Relaxed structures: P63/mcm Mn5Ge3(0001) on Fd-3m Bi2Ru2O7(111)

1 cell of Mn5Ge3(0001) on 1 of Bi2Ru2O7(111), with [2-1-10] along [10-1]; the film is strained by +1.3% and +1.3% in the plane and −1.4% along its normal. The learned potential PET-MAD placed the film on the substrate, for up to three pairs of terminations. DFT then relaxed up to 6 Å on each side of the interface, with the rest of the substrate held and the rest of the film rigid, and the same atoms of each slab alone.

The interface (8 Bi, 15 Ge, 25 Mn, 28 O and 8 Ru atoms), relaxed in r2SCAN+rVV10:
84
Lattice="7.2593 0 0 -3.6296 6.2867 0 0 0 35.84" pbc="T T F"
O 0.074 2.598 6.701
O -1.335 5.053 6.682
O 1.497 5.06 6.66
Bi 3.403 6.183 6.7
O 5.162 1.256 7.125
Ru -1.693 3.223 7.066
Ru 1.819 3.17 7.127
O 3.666 3.843 7.113
Ru 0.018 6.275 7.127
O 2.302 1.332 7.582
O 3.614 6.281 8.78
O -1.49 3.326 8.973
O 1.535 3.338 9.02
O 0.022 5.948 9.019
Bi 1.84 1.062 9.844
Ru 0.012 4.2 9.952
Bi 5.561 1.068 10.105
Bi 3.681 4.293 10.118
O 3.661 2.12 10.599
O -0.034 2.484 10.988
O -1.491 5.014 10.993
O 1.513 5.06 10.995
O 5.796 0.84 12.403
O 3.645 4.612 12.413
O 1.511 0.866 12.519
Ru 0.023 2.089 12.93
Ru 1.809 5.24 12.945
Ru -1.792 5.263 12.939
Bi 3.464 2.086 13.027
O 1.508 3.335 13.337
O -1.46 3.361 13.456
O 0.005 5.923 13.498
O -0.083 1.637 14.833
O -2.183 5.41 14.835
O 2.124 5.51 14.903
O 3.859 2.012 15.279
Bi -1.634 3.264 15.704
Ru -3.601 6.266 15.854
Bi 0.323 6.261 16.003
Bi 1.702 3.055 16.614
O 3.937 4.579 16.902
O 5.759 0.885 16.971
O 1.357 0.909 17.061
Mn -0.128 1.333 18.3
Mn 3.602 3.732 18.487
O -0.016 5.732 18.787
Ge -1.49 3.101 19.64
Mn 0.829 4.154 19.577
Ge 2.189 1.978 19.786
Mn -1.688 5.69 19.799
Mn 4.454 0.821 19.895
Ge 2.912 5.639 19.896
Mn 0.013 1.508 20.969
Mn 3.707 3.551 21.051
Ge 1.469 3.208 22.237
Mn 2.777 0.918 22.315
Ge 5.093 1.85 22.291
Mn -0.843 4.131 22.257
Ge -2.814 5.67 22.268
Mn 1.804 5.668 22.327
Mn 0.051 1.484 23.49
Mn 3.664 3.579 23.511
Mn 4.546 0.905 24.758
Ge 2.236 1.87 24.758
Ge -1.393 3.192 24.758
Mn 0.916 4.157 24.758
Mn -1.712 5.674 24.758
Ge 2.906 5.674 24.758
Mn 0.04 1.483 25.986
Mn 3.67 3.579 25.986
Mn 2.794 0.905 27.213
Ge 5.103 1.87 27.213
Ge 1.473 3.192 27.213
Mn -0.836 4.157 27.213
Ge -2.826 5.674 27.213
Mn 1.792 5.674 27.213
Mn 0.04 1.483 28.44
Mn 3.67 3.579 28.44
Mn 4.546 0.905 29.668
Ge 2.236 1.87 29.668
Ge -1.393 3.192 29.668
Mn 0.916 4.157 29.668
Mn -1.712 5.674 29.668
Ge 2.906 5.674 29.668

The strained slab of P63/mcm Mn5Ge3(0001) alone (15 Ge and 25 Mn atoms), relaxed in r2SCAN+rVV10:
40
Lattice="7.2593 0 0 -3.6296 6.2867 0 0 0 25.6" pbc="T T F"
Mn 0.032 1.252 6.981
Mn 3.659 3.351 6.982
Ge 2.255 1.594 8.131
Ge -1.376 3.009 8.13
Ge 2.842 5.446 8.131
Mn 4.574 0.74 8.559
Mn 0.946 3.86 8.555
Mn -1.802 5.445 8.553
Mn 0.031 1.256 9.603
Mn 3.662 3.35 9.603
Mn 2.776 0.694 10.924
Ge 5.098 1.649 10.928
Ge 1.468 2.959 10.926
Mn -0.851 3.919 10.921
Ge -2.842 5.447 10.926
Mn 1.801 5.447 10.927
Mn 0.031 1.254 12.163
Mn 3.661 3.35 12.163
Mn 4.536 0.675 13.414
Ge 2.227 1.641 13.414
Ge -1.403 2.963 13.414
Mn 0.907 3.928 13.414
Mn -1.721 5.445 13.414
Ge 2.897 5.445 13.414
Mn 0.031 1.254 14.641
Mn 3.66 3.349 14.641
Mn 2.784 0.675 15.868
Ge 5.093 1.641 15.868
Ge 1.464 2.963 15.868
Mn -0.845 3.928 15.868
Ge -2.836 5.445 15.868
Mn 1.783 5.445 15.868
Mn 0.031 1.254 17.096
Mn 3.66 3.349 17.096
Mn 4.536 0.675 18.323
Ge 2.227 1.641 18.323
Ge -1.403 2.963 18.323
Mn 0.907 3.928 18.323
Mn -1.721 5.445 18.323
Ge 2.897 5.445 18.323

The interface (8 Bi, 15 Ge, 25 Mn, 28 O and 8 Ru atoms), relaxed in r2SCAN+rVV10:
84
Lattice="7.2593 0 0 -3.6296 6.2867 0 0 0 35.84" pbc="T T F"
O 5.033 1.269 6.704
O 2.199 1.258 6.776
O 0.179 4.093 6.838
O 3.65 3.831 6.928
Bi 0.355 2.033 7.564
Ru 3.763 1.996 7.682
Bi -1.75 4.957 7.807
Bi 1.902 5.022 7.798
O -3.47 6.219 8.509
O 2.077 2.939 8.777
O 5.077 2.94 8.833
O 3.639 0.505 8.878
O -1.434 5.004 10.219
O -0.003 2.451 10.341
O 1.457 5.019 10.251
Ru 3.637 0 10.716
Bi 0.03 0.156 10.673
Ru 5.424 3.129 10.752
Ru 1.812 3.15 10.763
O 2.121 1.221 11.219
O 5.122 1.224 11.242
O 3.622 3.689 11.182
O -0.033 5.823 12.619
O -1.448 3.327 12.678
O 1.488 3.357 12.686
O 0.013 0.043 13.093
Ru -0.001 4.195 13.704
Bi 1.86 1.039 13.766
Bi 5.47 1.123 13.777
Bi 3.591 4.207 13.783
O -0.008 2.446 14.67
O -1.512 5.09 14.663
O 1.521 5.062 14.657
O 3.646 2.142 14.836
O 3.629 4.567 16.139
O 1.526 0.895 16.161
O 5.748 0.891 16.159
Ru 0 2.071 16.68
Ru -1.839 5.283 16.659
Ru 1.848 5.269 16.66
Bi 3.632 2.113 16.955
O 1.471 3.333 17.032
O -1.502 3.377 17.033
O 0.029 5.926 17.026
Mn -0.003 0.004 18.211
Mn -0.001 4.211 18.213
Ge -0.755 2.055 19.494
Ge 2.241 4.615 19.518
Ge -1.478 5.933 19.51
Mn 4.51 0.572 19.889
Mn 1.868 2.115 19.894
Mn 4.521 3.625 19.892
Mn 0.001 4.196 20.844
Mn 0.003 0.017 20.912
Ge 0.755 2.105 22.221
Ge -2.191 4.602 22.219
Ge 1.443 5.904 22.218
Mn 2.749 0.58 22.259
Mn 5.398 2.108 22.26
Mn 2.75 3.638 22.261
Mn 0.003 4.203 23.44
Mn 0.001 0.011 23.459
Mn 4.508 0.589 24.703
Ge -0.761 2.106 24.703
Mn 1.88 2.106 24.703
Mn 4.508 3.623 24.703
Ge 2.199 4.588 24.703
Ge -1.43 5.911 24.703
Mn 0.003 0.011 25.93
Mn 0.003 4.202 25.93
Mn 2.756 0.589 27.158
Ge 0.766 2.106 27.158
Mn 5.384 2.106 27.158
Mn 2.756 3.623 27.158
Ge -2.194 4.588 27.158
Ge 1.436 5.911 27.158
Mn 0.003 0.011 28.385
Mn 0.003 4.202 28.385
Mn 4.508 0.589 29.612
Ge -0.761 2.106 29.612
Mn 1.88 2.106 29.612
Mn 4.508 3.623 29.612
Ge 2.199 4.588 29.612
Ge -1.43 5.911 29.612

The interface (8 Bi, 15 Ge, 25 Mn, 28 O and 8 Ru atoms), relaxed in r2SCAN+rVV10:
84
Lattice="7.2593 0 0 -3.6296 6.2867 0 0 0 38.4" pbc="T T F"
O 5.033 1.269 7.48
O 2.199 1.258 7.553
O 0.179 4.093 7.614
O 3.65 3.831 7.705
Bi 0.355 2.033 8.34
Ru 3.763 1.996 8.458
Bi -1.75 4.957 8.584
Bi 1.902 5.022 8.574
O -3.47 6.219 9.286
O 2.077 2.939 9.554
O 5.077 2.94 9.61
O 3.639 0.505 9.655
O -1.434 5.004 10.995
O 1.457 5.019 11.027
O -0.003 2.451 11.118
Bi 0.03 0.156 11.449
Ru 3.637 0 11.493
Ru 5.424 3.129 11.529
Ru 1.812 3.15 11.54
O 2.121 1.221 11.995
O 5.122 1.224 12.019
O 3.622 3.689 11.959
O -1.467 3.385 13.444
O 0.045 5.814 13.406
O 1.461 3.318 13.474
O -0.012 0.034 13.864
Bi 5.346 0.913 14.549
Ru -0.01 4.189 14.495
Bi 1.733 1.197 14.572
Bi 3.767 4.207 14.556
O 3.625 2.132 15.534
O 0.024 2.494 15.508
O -1.496 5.023 15.503
O 1.46 5.068 15.503
O 1.506 0.929 16.916
O 5.696 0.866 16.912
O 3.656 4.536 16.897
Ru -0.062 2.089 17.528
Ru 1.845 5.215 17.517
Ru -1.81 5.305 17.514
Bi 3.628 2.112 17.642
O 1.41 3.283 18.043
O -1.518 3.437 18.036
O 0.079 5.888 18.04
Mn 7.252 0.004 18.75
Mn 0.981 2.692 19.893
Mn -1.804 4.105 19.892
Mn 0.809 5.808 19.892
Ge 2.068 0.33 20.026
Ge 5.942 1.645 20.023
Ge 2.864 4.341 20.029
Mn 3.627 2.104 20.955
Mn -0.004 0.01 21.283
Ge 5.047 0.404 22.401
Ge 1.442 1.727 22.402
Mn -0.864 2.687 22.419
Mn 1.743 4.213 22.423
Ge 4.391 4.187 22.401
Mn -0.886 5.706 22.419
Mn 3.626 2.106 23.621
Mn -0.002 0.011 23.676
Ge 2.194 0.396 24.908
Ge 5.824 1.718 24.908
Mn 0.874 2.683 24.908
Mn -1.754 4.201 24.908
Ge 2.864 4.201 24.908
Mn 0.874 5.718 24.908
Mn -0.002 0.009 26.135
Mn 3.628 2.105 26.135
Ge 5.061 0.396 27.362
Ge 1.431 1.718 27.362
Mn -0.878 2.683 27.362
Mn 1.75 4.201 27.362
Ge 4.391 4.201 27.362
Mn -0.878 5.718 27.362
Mn -0.002 0.009 28.59
Mn 3.628 2.105 28.59
Ge 2.194 0.396 29.817
Ge 5.824 1.718 29.817
Mn 0.874 2.683 29.817
Mn -1.754 4.201 29.817
Ge 2.864 4.201 29.817
Mn 0.874 5.718 29.817
Mn -0.002 0.009 31.044

The strained slab of P63/mcm Mn5Ge3(0001) alone (15 Ge and 25 Mn atoms), relaxed in r2SCAN+rVV10:
40
Lattice="7.2593 0 0 -3.6296 6.2867 0 0 0 25.6" pbc="T T F"
Mn 0 0.002 6.391
Ge 2.222 0.375 7.554
Ge 5.825 1.74 7.555
Ge 2.84 4.178 7.556
Mn 0.893 2.617 7.921
Mn -1.812 4.208 7.921
Mn 0.916 5.752 7.921
Mn 3.628 2.097 8.833
Mn 0 0.004 9.045
Ge 5.063 0.392 10.297
Ge 1.433 1.71 10.298
Mn -0.878 2.661 10.302
Mn 1.77 4.2 10.306
Ge 4.389 4.193 10.298
Mn -0.892 5.724 10.303
Mn 3.627 2.098 11.519
Mn 7.256 0.001 11.552
Ge 2.193 0.387 12.8
Ge 5.823 1.709 12.8
Mn 0.873 2.674 12.8
Mn -1.755 4.191 12.8
Ge 2.863 4.191 12.8
Mn 0.873 5.708 12.8
Mn 7.256 0 14.027
Mn 3.627 2.095 14.027
Ge 5.06 0.387 15.255
Ge 1.43 1.709 15.255
Mn -0.879 2.674 15.255
Mn 1.749 4.191 15.255
Ge 4.39 4.191 15.255
Mn -0.879 5.708 15.255
Mn 7.256 0 16.482
Mn 3.627 2.095 16.482
Ge 2.193 0.387 17.709
Ge 5.823 1.709 17.709
Mn 0.873 2.674 17.709
Mn -1.755 4.191 17.709
Ge 2.863 4.191 17.709
Mn 0.873 5.708 17.709
Mn 7.256 0 18.936
